Relaxed structures: amorphous Sn57Si29W14 oxide

A learned potential made each cell by melting and quenching, and DFT then relaxed it at 0 K.

A cell of the glass, with its volume free (O69Si9Sn18W5), relaxed in r2SCAN+rVV10:
101
Lattice="11.1667 0 0 0 11.1667 0 0 0 11.1667" pbc="T T T"
Sn 4.935 2.377 0.142
O 5.861 4.291 0.366
O 8.169 9.829 0.576
Sn 3.383 10.265 0.628
Si 1.551 7.47 0.743
O 4.951 0.435 0.759
O 1.874 5.864 0.766
O 5.249 9.139 0.813
O 6.758 6.778 0.922
Si 10.529 0.56 1.135
O 9.509 3.608 1.073
O 2.957 8.198 1.234
W 2.835 4.418 1.344
Sn 8.427 7.857 1.345
O 8.999 1.027 1.401
Sn 6.565 10.598 1.443
O 9.387 6.079 1.543
Sn 4.829 7.273 1.511
O 10.866 10.222 1.593
O 0.375 1.593 1.805
O 3.758 2.587 1.882
O 0.514 7.785 1.919
O 4.151 5.393 2.086
O 2.694 10.881 2.368
W 8.933 4.616 2.543
O 1.722 3.73 2.558
Sn 2.113 1.589 2.727
Si 10.918 9.014 2.657
Si 8.294 1.581 2.773
O 7.774 3.14 2.765
O 6.986 9.008 2.765
O 6.935 0.71 2.874
O 9.443 8.45 2.928
O 7.684 5.717 3.393
O 4.927 7.399 3.536
O 10.179 4.218 3.764
O 9.425 1.41 3.909
O 0.482 9.511 4.005
O 2.297 6.959 4.322
Si 7.068 9.289 4.386
O 1.328 1.689 4.555
O 5.643 9.998 4.716
Sn 6.285 5.988 4.759
Si 3.791 7.399 4.77
Sn 10.747 2.515 4.87
O 8.263 10.222 4.903
O 5.972 4.048 5.046
O 7.169 7.85 5.259
Sn 1.254 8.331 5.308
O 10.899 6.849 5.368
O 3.386 8.859 5.487
O 4.541 6.378 5.754
O 0.31 4.049 6.065
O 9.32 1.946 6.405
Sn 4.807 10.158 6.459
O 10.449 10.652 6.538
O 9.064 4.523 6.625
W 10.677 5.604 6.637
Sn 8.52 11.071 6.644
O 6.86 5.778 6.765
O 4.152 2.946 6.972
Sn 5.717 4.088 6.993
O 3.554 0.336 7.122
O 6.455 0.285 7.056
O 1.162 8.922 7.164
Si 8.803 3.132 7.424
Sn 7.444 7.513 7.41
O 5.362 8.635 7.621
O 8.176 9.283 7.722
Si 0.177 10.082 7.725
O 7.211 2.867 7.763
O 9.426 6.776 7.791
Si 3.639 1.757 7.911
O 0.669 6.108 7.871
O 0.9 0.126 8.499
O 2.229 2.208 8.58
O 8.611 0.432 8.741
O 9.692 3.077 8.753
O 5.514 4.824 8.903
O 10.496 9.321 8.91
Sn 6.65 1.018 8.977
O 4.684 1.626 9.209
O 6.784 7.339 9.348
Sn 10.751 7.329 9.395
Sn 5.194 8.647 9.657
Sn 8.592 9.763 9.714
O 6.523 10.239 9.78
W 1.095 1.402 9.855
O 3.553 9.703 9.904
O 8.044 5.073 10.091
W 6.326 5.546 10.342
Sn 9.89 4.095 10.406
O 10.941 5.666 10.35
O 0.502 2.975 10.475
O 1.139 8.01 10.468
O 4.705 6.805 10.647
O 9.167 7.961 10.555
O 10.745 0.504 10.669
O 6.814 1.928 10.73
O 3.362 3.694 10.908
O 2.347 0.833 10.977

A cell of the glass, with its volume free (O66Si9Sn18W4), relaxed in r2SCAN+rVV10:
97
Lattice="11.3112 0 0 0 11.3112 0 0 0 11.3112" pbc="T T T"
O 1.26 6.687 0.012
O 1.198 10.072 0.195
Si 4.597 5.592 0.251
Sn 8.972 4.617 0.552
O 7.965 8.714 0.636
O 10.647 3.673 0.68
O 5.227 4.244 0.829
Sn 6.23 2.589 0.885
O 4.897 9.687 0.9
O 8.102 2.97 0.999
O 1.905 3.991 0.984
Sn 6.181 8.236 1.032
O 10.629 8.572 1.023
Si 0.644 2.886 1.057
O 3.15 0.297 1.483
O 3.798 6.439 1.478
Si 0.7 9.261 1.485
O 5.712 0.862 1.717
Sn 1.788 5.969 1.735
Si 4.577 10.952 1.841
O 8.751 5.737 2.219
O 1.615 7.985 2.252
O 0.535 2.15 2.49
O 0.081 5.497 2.742
O 0.69 10.147 2.87
O 5.904 8.032 3.01
O 6.338 2.885 3.132
O 3.655 2.457 3.368
O 5.528 5.378 3.442
Sn 4.31 6.877 3.547
O 4.667 10.776 3.456
O 2.699 5.568 3.573
W 9.927 6.188 3.579
O 9.245 0.251 3.746
O 10.531 7.857 3.711
Sn 1.879 1.868 3.826
Sn 5.2 1.357 3.877
Si 6.173 4.137 4.183
Sn 1.107 8.708 4.208
O 8.226 7.117 4.333
O 7.44 9.886 4.458
O 3.157 8.257 4.601
O 2.371 0.384 4.935
O 7.529 4.605 4.881
W 7.025 8.256 4.908
O 10.061 5.153 5.052
W 8.371 0.518 5.188
O 6.55 0.888 5.204
O 1.399 3.27 5.24
O 1.018 6.969 5.328
O 5.202 3.487 5.376
Sn 1.946 5.19 5.375
O 5.37 7.444 5.417
O 8.895 2.198 5.537
O 0.906 9.76 5.873
Si 1.456 11.242 6.224
Sn 8.744 4.066 6.336
O 3.68 5.692 6.343
O 0.322 1.053 6.487
Sn 3.748 7.919 6.593
O 8.883 10.839 6.649
O 10.215 8.079 6.67
O 7.424 8.394 6.674
Sn 5.178 4.482 7.106
O 0.88 5.083 7.071
Sn 0.49 2.937 7.197
Sn 0.452 7.098 7.322
O 8.877 5.838 7.519
O 4.543 9.502 7.476
O 2.459 11.152 7.474
O 7.106 4.14 7.598
O 9.989 3.349 7.673
Sn 9.004 9.156 7.705
O 2.247 7.768 7.802
O 5.789 6.199 8.126
O 4.828 0.709 8.328
Si 3.804 10.734 8.257
O 1.956 2.669 8.415
O 4.528 3.355 8.546
W 7.528 5.939 8.697
O 11.126 7.247 9.217
O 8.064 7.614 9.256
Si 4.853 1.973 9.351
O 9.6 9.782 9.451
O 0.62 4.679 9.746
O 3.351 10.46 9.785
Sn 2.337 3.667 10.083
O 7.777 4.957 10.179
O 6.148 1.997 10.296
Si 0.174 6.101 10.321
O 3.558 1.973 10.424
O 3.561 5.23 10.375
Sn 9.491 8.316 10.779
Sn 2.333 0.281 11.017
O 9.963 6.196 11.045
O 1.088 1.892 11.132
O 5.748 6.705 11.185

A cell of the glass, with its volume free (O68Si10Sn18W4), relaxed in r2SCAN+rVV10:
100
Lattice="11.1335 0 0 0 11.1335 0 0 0 11.1335" pbc="T T T"
O 2.373 6.037 0
Sn 7.744 10.052 0.14
O 7.754 1.096 0.194
O 11.087 7.013 0.264
O 3.331 9.655 0.298
O 9.777 10.533 0.423
O 5.854 10.515 0.63
O 3.87 1.066 1.003
Sn 10.358 3.196 1.009
O 0.793 4.312 1.123
Sn 9.265 7.423 1.081
O 3.678 3.723 1.484
O 8.534 3.559 1.569
O 1.234 10.447 1.594
O 7.731 8.688 1.731
Si 2.563 9.445 1.692
Sn 1.166 6.273 1.756
W 10.614 10.59 2.02
O 10.415 1.492 2.093
Sn 7.734 1.824 2.063
O 2.039 8.001 2.082
W 4.041 2.154 2.306
O 10.216 6.31 2.533
O 10.165 8.892 2.464
O 5.858 1.949 2.602
O 8.337 11.003 2.602
O 3.462 9.998 2.922
O 2.601 1.58 3.325
O 1.857 5.33 3.337
W 7.699 9.53 3.637
O 5.982 10.044 3.57
O 0.055 3.453 3.802
O 10.581 10.922 3.886
O 8.438 2.311 4.011
O 7.984 7.777 4.034
Si 4.442 9.736 4.151
Sn 10.519 1.703 4.321
O 6.425 4.159 4.364
Sn 9.646 6.598 4.429
O 4.345 2.823 4.546
Si 1.091 4.527 4.508
O 4.696 8.203 4.527
O 8.859 4.882 4.625
O 4.269 5.542 4.651
Si 7.873 3.674 4.807
Si 5.007 4.196 5.156
O 2.417 7.476 5.199
O 0.201 5.676 5.301
Si 3.941 6.989 5.318
O 8.053 10.13 5.294
O 4.102 10.854 5.3
Sn 2.773 1.885 5.355
O 1.056 0.898 5.58
O 1.973 3.705 5.579
O 10.205 8.013 5.644
O 9.904 1.656 6.257
Sn 0.831 7.433 6.318
O 7.845 3.279 6.381
O 5.107 3.988 6.747
O 4.593 6.825 6.779
O 5.929 9.36 6.985
O 1.046 9.374 7.054
O 3.432 1.391 7.247
Si 9.072 2.712 7.229
Sn 0.124 0.289 7.28
Sn 4.688 10.925 7.288
Sn 7.805 10.032 7.438
O 6.454 0.737 7.457
O 9.728 10.288 7.71
O 10.085 3.866 7.761
O 1.697 6.614 7.839
O 3.521 9.313 7.951
O 7.519 7.946 8.213
O 0.796 2.134 8.262
Sn 5.251 7.859 8.281
Si 1.956 9.42 8.43
O 8.722 1.781 8.459
Sn 5.359 4.449 8.626
O 7.496 5.296 8.567
O 10.095 6.588 8.751
O 1.605 11.009 8.754
Si 11.074 3.371 8.965
Sn 2.709 1.594 9.177
O 3.573 3.526 9.313
W 8.4 6.65 9.298
Sn 7.056 1.419 9.395
O 5.066 6.208 9.391
O 7.447 10.578 9.374
O 4.373 0.243 9.536
O 0.938 4.551 9.468
Sn 0.953 6.642 9.658
O 1.474 8.566 9.676
O 6.175 3.078 9.759
O 5.346 8.903 9.92
O 10.201 2.9 10.241
O 8.644 8.351 10.477
Si 4.691 10.15 10.708
O 1.833 2.152 10.843
Sn 2.452 4.041 10.964
O 8.438 5.964 11.028

A cell of the glass, with its volume free (O69Si9Sn18W5), relaxed in r2SCAN+rVV10:
101
Lattice="11.3016 0 0 0 11.3016 0 0 0 11.3016" pbc="T T T"
Sn 2.769 6.737 0.147
Si 5.137 4.455 0.265
O 9.122 9.84 0.44
O 0.427 9.649 0.454
O 3.565 4.975 0.611
O 6.352 5.352 0.792
O 4.401 7.512 1.193
Sn 8.234 5.05 1.331
O 4.942 3.174 1.373
O 1.047 3.894 1.491
O 1.787 7.634 1.54
W 5.293 8.993 1.464
Sn 2.844 3.082 1.58
O 8.49 6.963 1.735
O 6.783 10.366 1.657
O 8.422 1.143 1.76
Si 0.804 8.852 1.847
O 4.043 10.161 1.966
W 8.509 10.637 1.984
O 1.93 1.298 2.238
O 9.909 4.581 2.298
O 10.402 10.951 2.406
O 10.795 8.175 2.496
O 7.4 3.651 2.607
Si 11.251 3.84 2.665
O 1.454 10.034 2.843
Si 9.364 7.573 2.944
O 10.85 2.235 2.969
W 0.485 0.605 3.06
O 5.191 5.788 3.137
O 5.968 8.473 3.079
O 8.561 9.033 3.275
Sn 5.464 3.886 3.363
O 3.398 3.488 3.531
Sn 7.863 1.929 3.561
O 5.853 1.964 3.94
O 8.004 11.232 3.915
O 0.619 4.449 4.044
O 3.281 8.115 3.982
Sn 3.326 10.12 3.965
O 9.373 6.594 4.21
O 3.192 0.724 4.615
Sn 4.788 6.913 4.652
Sn 7.026 9.525 4.661
O 5.262 10.479 4.726
O 0.455 0.439 4.788
O 6.608 4.612 5.077
O 8.292 2.552 5.327
Sn 10.83 5.696 5.282
O 3.179 5.779 5.29
O 0.332 7.468 5.265
Sn 2.511 3.889 5.397
O 6.542 7.658 5.395
Sn 4.998 1.115 5.599
O 2.156 9.815 5.667
Sn 2.144 7.774 5.82
O 9.813 4.248 6.076
O 4.431 3.118 6.192
W 7.926 4.189 6.226
O 1.686 2.376 6.317
Sn 1.845 0.409 6.4
O 4.083 7.878 6.411
O 6.664 0.682 6.631
O 1.082 4.988 6.556
O 7.717 9.572 6.604
O 8.234 5.95 6.821
O 3.884 0.203 7.053
Sn 7.028 7.446 7.373
O 0.277 11.117 7.421
Si 7.596 11.002 7.497
O 7.063 3.535 7.663
O 5.599 5.912 7.687
O 9.049 0.316 7.83
O 1.931 7.17 7.801
Sn 5.025 3.862 8.105
Sn 3.981 6.991 8.23
O 3.215 4.978 8.254
O 10.748 5.963 8.345
W 1.197 5.384 8.442
O 5.562 8.497 8.401
Si 10.473 0.002 8.545
Si 3.946 0.662 8.642
O 2.324 0.795 8.776
O 4.788 1.992 8.779
O 0.91 3.649 8.916
O 6.991 10.577 8.949
O 8.07 7.654 9.027
O 10.36 9.921 9.413
Si 5.735 9.711 9.483
O 4.451 10.705 9.525
O 10.815 1.155 9.682
Sn 9.375 6.416 9.715
Sn 1.249 1.989 9.883
O 5.315 4.264 10.017
O 3.671 7.677 10.018
O 1.431 5.95 10.178
O 8.975 4.865 10.793
O 10.397 7.661 10.812
Si 10.419 9.255 10.861
O 5.933 9.164 10.998
O 2.702 2.266 11.091

A cell of the glass, with its volume free (O66Si9Sn18W4), relaxed in r2SCAN+rVV10:
97
Lattice="11.1168 0 0 0 11.1168 0 0 0 11.1168" pbc="T T T"
Si 8.696 1.154 0.098
O 7.115 0.89 0.356
Sn 1.717 4.977 0.523
O 10.153 7.909 0.531
Sn 2.319 1.58 0.648
O 1.642 8.501 0.69
Sn 8.489 8.877 0.73
O 9.007 2.508 0.884
O 9.315 10.876 0.872
O 0.323 3.74 0.998
O 3.547 5.956 1.034
O 2.948 3.47 1.155
Sn 4.739 4.255 1.363
Si 7.646 5.615 1.448
Si 4.372 10.295 1.434
O 2.895 10.951 1.413
O 5.295 2.268 1.639
O 4.43 8.715 1.718
O 7.73 7.225 1.878
Sn 2.823 7.646 1.976
O 6.323 5.006 2.177
O 8.968 5.104 2.236
Sn 10.034 3.43 2.315
O 1.334 6.142 2.309
O 5.321 10.974 2.596
Si 5.991 1.31 2.743
O 1.952 1.762 2.692
O 8.674 9.253 2.763
O 10.579 1.581 2.891
Sn 9.435 11.09 2.902
O 7.643 1.114 2.982
O 0.199 10.4 3.423
Sn 8.724 7.446 3.724
Si 0.668 5.92 3.791
O 2.402 8.252 3.813
W 1.177 0.743 3.925
O 0.21 4.341 3.893
O 10.613 6.999 4.034
O 5.825 2.092 4.198
O 9.174 3.202 4.435
O 4.561 7.039 4.616
O 2.501 11.101 4.827
O 8.987 0.165 4.945
Sn 7.775 1.947 4.901
O 7.74 6.23 4.904
O 3.313 3.013 5.004
O 1.841 5.979 4.952
O 0.471 1.64 5.347
W 3.058 7.361 5.364
O 8.479 8.691 5.468
Sn 10.863 3.43 5.707
O 5.615 4.228 5.891
W 4.724 2.749 5.969
O 4.613 0.615 6.059
Si 9.14 10.079 6.076
O 2.707 9.047 6.207
O 10.715 9.756 6.412
O 10.087 5.081 6.532
O 6.837 1.837 6.579
Sn 7.832 6.982 6.711
W 3.293 10.754 6.731
O 3.677 6.887 7.106
O 9.283 2.773 7.26
O 1.121 3.592 7.34
O 6.192 7.771 7.446
O 8.374 10.59 7.37
O 2.103 0.701 7.536
O 1.036 6.9 7.461
O 4.029 2.79 7.689
Si 9.284 4.353 7.774
O 7.828 5.114 7.841
Sn 10.915 8.376 7.786
O 9.187 7.513 8.009
O 4.175 10.105 8.137
Sn 7.954 1.252 8.169
Si 4.903 7.018 8.169
Sn 0.804 5.275 8.535
O 5.196 5.505 8.578
Sn 2.322 2.432 8.735
O 6.258 0.343 8.935
O 10.131 4.62 9.114
O 7.072 2.762 9.24
Sn 6.663 4.679 9.496
O 4.677 7.913 9.505
Sn 5.68 9.615 9.51
O 0.33 8.942 9.561
O 9.175 1.004 9.694
O 2.166 4.339 9.671
O 1.127 1.696 10.205
O 3.681 1.664 10.181
O 7.366 8.904 10.307
Sn 5.648 1.675 10.426
O 0.849 6.42 10.417
O 5.334 3.768 10.681
Si 0.452 7.986 10.868
O 7.628 5.565 10.956
O 4.992 10.62 11.085

A cell of the glass, with its volume free (O69Si9Sn18W5), relaxed in r2SCAN+rVV10:
101
Lattice="11.0876 0 0 0 11.0876 0 0 0 11.0876" pbc="T T T"
O 7.129 10.526 0.128
O 10.287 6.345 0.169
O 1.881 8.404 0.315
O 8.143 2.454 0.466
O 10.405 9.238 0.489
O 5.589 3.548 0.568
Sn 5.66 7.228 0.959
Si 0.756 9.119 1.201
O 0.391 3.039 1.486
O 3.863 6.52 1.497
O 1.33 10.667 1.454
O 7.351 8.156 1.731
O 5.257 0.49 1.793
Sn 0.102 1.138 1.838
Sn 4.524 2.545 1.829
Sn 3.468 10.528 1.942
O 4.88 9.03 2.135
Sn 6.621 10.094 2.062
O 3.137 4.062 2.257
O 9.437 0.483 2.423
O 6.506 5.77 2.46
O 3.042 1.383 2.572
O 0.72 8.446 2.656
W 3.297 5.978 3.127
Sn 1.292 3.607 3.158
O 5.826 2.696 3.303
O 1.526 5.638 3.366
Sn 7.845 6.931 3.367
O 9.696 7.306 3.637
O 0.749 1.541 3.746
O 7.62 10.234 3.718
Si 9.094 10.906 3.848
O 2.691 10.258 3.859
O 10.515 4.013 3.959
O 3.307 7.544 4.042
Si 10.847 8.36 3.957
Sn 6.288 4.386 4.074
O 4.444 5.206 4.259
O 10.219 9.827 4.267
O 8.182 5.106 4.424
Sn 2.556 1.139 4.634
O 6.466 7.653 4.551
O 2.451 3.258 4.827
O 8.951 0.911 5.053
O 0.794 7.921 5.145
O 4.369 0.779 5.317
Sn 2.657 8.926 5.345
W 9.764 4.342 5.536
O 6.444 4.08 5.989
Si 5.96 7.93 6.047
O 4.891 9.231 6.01
O 10.134 5.962 6.12
O 1.468 10.306 6.286
O 8.752 3.028 6.503
O 0.053 3.615 6.473
O 1.887 1.573 6.598
O 5.167 6.69 6.668
O 6.742 1.335 6.848
Sn 2.025 3.594 6.822
W 8.682 1.167 6.875
O 9.936 8.398 6.934
O 7.244 8.209 6.972
Sn 5.095 11.053 6.956
Sn 0.439 7.227 7.139
O 2.524 7.965 7.071
O 3.898 4.307 7.193
O 1.723 5.597 7.168
O 8.452 10.457 7.179
Si 1.009 0.379 7.308
O 10.541 0.886 7.259
Sn 5.582 3.147 7.393
Si 8.566 8.862 7.595
Sn 3.587 6.275 7.708
O 4.296 1.665 7.851
O 6.358 10.307 8.479
O 3.89 10.255 8.578
O 8.52 1.603 8.822
O 2.038 3.01 8.818
O 10.699 6.216 8.829
O 1.492 0.199 8.868
O 0.727 8.531 8.886
O 6.284 3.848 9.076
O 8.611 8.633 9.206
O 3.444 7.144 9.44
Sn 3.188 1.097 9.507
Sn 2.618 8.919 9.581
O 3.89 4.604 9.94
O 10.035 3.921 9.954
Sn 10.232 7.982 10.069
W 5.673 10.399 10.127
O 5.168 1.066 10.155
Si 2.503 3.799 10.187
Si 10.904 5.295 10.184
W 9.296 2.278 10.319
Si 5.501 4.476 10.359
O 1.334 4.851 10.552
O 6.109 5.948 10.634
O 5.3 8.652 10.607
O 10.524 1.13 10.93
O 3.485 10.503 10.926
O 2.89 2.434 11.058
